Relaxed surfaces of HfSi (Pnma)

Miller indices refer to the conventional cell with roughly a = 6.9 Å, b = 3.8 Å, c = 5.2 Å. A slab's termination, or an adsorbate's site, needn't be the most stable one. Unless it was free, the lattice is the bulk crystal's, which may come from another functional.

A (210) slab with H added as an adsorbate (1 H, 12 Hf and 12 Si atoms), relaxed in r2SCAN with the first 12 atoms held:
25
Lattice="5.2262 0 0 0 10.2018 0 0 0 20.9111" pbc="T T F"
Si 4.475 1.795 6.138
Si 3.364 6.896 6.138
Hf 4.585 4.429 6.534
Hf 3.254 9.53 6.534
Si 1.917 5.087 6.839
Si 0.696 10.188 6.839
Hf 1.944 2.385 6.985
Hf 0.669 7.485 6.985
Si 3.297 4.127 8.78
Si 4.542 9.228 8.78
Hf 4.588 1.718 8.957
Hf 3.251 6.819 8.957
Hf 1.978 9.852 9.44
Hf 0.643 4.754 9.455
Si 1.905 2.34 9.616
Si 0.697 7.442 9.622
Hf 3.283 4.084 11.429
Hf 4.595 9.199 11.45
Si 3.24 1.419 11.475
Si 4.541 6.477 11.556
Hf 0.619 1.989 11.869
Hf 1.979 7.122 11.868
Si 1.917 9.744 12.249
Si 0.748 4.649 12.27
H 4.582 0.632 12.602

A (210) slab with H added as an adsorbate (1 H, 12 Hf and 12 Si atoms), relaxed in r2SCAN with the first 12 atoms held:
25
Lattice="5.2262 0 0 0 10.2018 0 0 0 20.9111" pbc="T T F"
Si 4.475 1.795 6.138
Si 3.364 6.896 6.138
Hf 4.585 4.429 6.534
Hf 3.254 9.53 6.534
Si 1.917 5.087 6.839
Si 0.696 10.188 6.839
Hf 1.944 2.385 6.985
Hf 0.669 7.485 6.985
Si 3.297 4.127 8.78
Si 4.542 9.228 8.78
Hf 4.588 1.718 8.957
Hf 3.251 6.819 8.957
Hf 0.655 4.751 9.467
Hf 1.976 9.849 9.452
Si 1.946 2.332 9.636
Si 0.695 7.438 9.624
Hf 3.336 4.019 11.417
Hf 4.571 9.145 11.426
Si 4.488 6.451 11.468
Si 3.331 1.327 11.576
Hf 0.673 1.971 11.888
Hf 1.948 7.064 11.897
Si 0.762 4.588 12.272
Si 1.879 9.711 12.276
H 1.21 5.734 13.32

A (210) slab with H added as an adsorbate (1 H, 12 Hf and 12 Si atoms), relaxed in r2SCAN with the first 12 atoms held:
25
Lattice="5.2262 0 0 0 10.2018 0 0 0 20.9111" pbc="T T F"
Si 4.475 1.795 6.138
Si 3.364 6.896 6.138
Hf 4.585 4.429 6.534
Hf 3.254 9.53 6.534
Si 1.917 5.087 6.839
Si 0.696 10.188 6.839
Hf 1.944 2.385 6.985
Hf 0.669 7.485 6.985
Si 3.297 4.127 8.78
Si 4.542 9.228 8.78
Hf 4.588 1.718 8.957
Hf 3.251 6.819 8.957
Hf 0.633 4.747 9.435
Hf 1.988 9.853 9.444
Si 1.923 2.343 9.626
Si 0.693 7.453 9.669
Hf 3.276 4.105 11.416
Hf 4.562 9.228 11.427
Si 4.528 6.498 11.544
Si 3.302 1.409 11.573
Hf 0.631 2.062 11.871
Hf 1.978 7.148 12.051
Si 0.718 4.685 12.25
Si 1.878 9.819 12.259
H 1.74 7.098 13.889

A (210) slab with OH added as an adsorbate (1 H, 12 Hf, 1 O and 12 Si atoms), relaxed in r2SCAN with the first 12 atoms held:
26
Lattice="5.2262 0 0 0 10.2018 0 0 0 20.9111" pbc="T T F"
Si 4.475 1.795 6.138
Si 3.364 6.896 6.138
Hf 4.585 4.429 6.534
Hf 3.254 9.53 6.534
Si 1.917 5.087 6.839
Si 0.696 10.188 6.839
Hf 1.944 2.385 6.985
Hf 0.669 7.485 6.985
Si 3.297 4.127 8.78
Si 4.542 9.228 8.78
Hf 4.588 1.718 8.957
Hf 3.251 6.819 8.957
Hf 0.629 4.749 9.429
Hf 1.986 9.852 9.445
Si 1.917 2.338 9.614
Si 0.702 7.458 9.702
Hf 3.25 4.101 11.406
Hf 4.555 9.225 11.432
Si 4.512 6.505 11.546
Si 3.289 1.409 11.562
Hf 0.619 2.044 11.848
Si 0.672 4.65 12.224
Si 1.86 9.828 12.223
Hf 1.975 7.118 12.267
O 2.096 7.057 14.176
H 2.111 6.591 15.008

A (210) slab (12 Hf and 12 Si atoms), relaxed in r2SCAN with the first 12 atoms held:
24
Lattice="5.2262 0 0 0 10.2018 0 0 0 20.9111" pbc="T T F"
Si 4.475 1.795 6.138
Si 3.364 6.896 6.138
Hf 4.585 4.429 6.534
Hf 3.254 9.53 6.534
Si 1.917 5.087 6.839
Si 0.696 10.188 6.839
Hf 1.944 2.385 6.985
Hf 0.669 7.485 6.985
Si 3.297 4.127 8.78
Si 4.542 9.228 8.78
Hf 4.588 1.718 8.957
Hf 3.251 6.819 8.957
Hf 0.639 4.738 9.453
Hf 1.974 9.84 9.453
Si 1.928 2.331 9.629
Si 0.682 7.434 9.629
Hf 3.282 4.072 11.425
Hf 4.556 9.173 11.424
Si 3.308 1.37 11.574
Si 4.53 6.472 11.572
Hf 0.64 2.027 11.874
Hf 1.973 7.127 11.872
Si 0.751 4.663 12.272
Si 1.859 9.763 12.271
